Relaxed structures from a DFT study of the gas-phase silylation Ir(acac)(cod) + SiH4 → Ir(SiH3)(cod) + Hacac; Hacac: acetylacetone (enol), acac: acetylacetonate, cod: 1,5-cyclooctadiene

They can include metastable forms and fragments. Learned potentials proposed many of the starting structures.

An intermediate (13 C, 23 H, 1 Ir, 2 O and 1 Si atoms, singlet), relaxed in ωB97X-D3(BJ):
40
pbc="F F F"
Ir 0.388 0.495 0.205
C 0.579 0.662 -4.139
H -0.487 0.853 -4.333
H 1.095 1.634 -4.167
H 0.984 0.008 -4.923
C 0.732 0.072 -2.758
O 0.227 0.792 -1.836
C 1.37 -1.165 -2.604
H 1.745 -1.642 -3.509
C 1.509 -1.883 -1.396
C 2.136 -3.259 -1.435
H 2.422 -3.567 -2.449
H 1.425 -3.989 -1.018
H 3.026 -3.263 -0.787
O 1.145 -1.5 -0.249
C 0.298 1.055 2.288
H 1.195 1.612 2.571
C 0.431 -0.343 2.154
H 1.435 -0.757 2.279
C -0.717 -1.317 2.415
H -1.377 -0.895 3.189
H -0.3 -2.238 2.849
C -1.519 -1.677 1.151
H -2.544 -1.988 1.423
H -1.047 -2.544 0.667
C -1.564 -0.561 0.127
H -1.682 -0.881 -0.914
C -1.82 0.78 0.412
H -2.118 1.416 -0.427
C -2.204 1.28 1.801
H -2.767 0.488 2.318
H -2.905 2.12 1.687
C -1.007 1.738 2.655
H -0.865 2.822 2.532
H -1.21 1.581 3.729
Si 0.493 2.845 0.115
H 1.937 0.934 0.203
H 1.178 3.259 -1.141
H -0.846 3.512 0.084
H 1.228 3.509 1.231
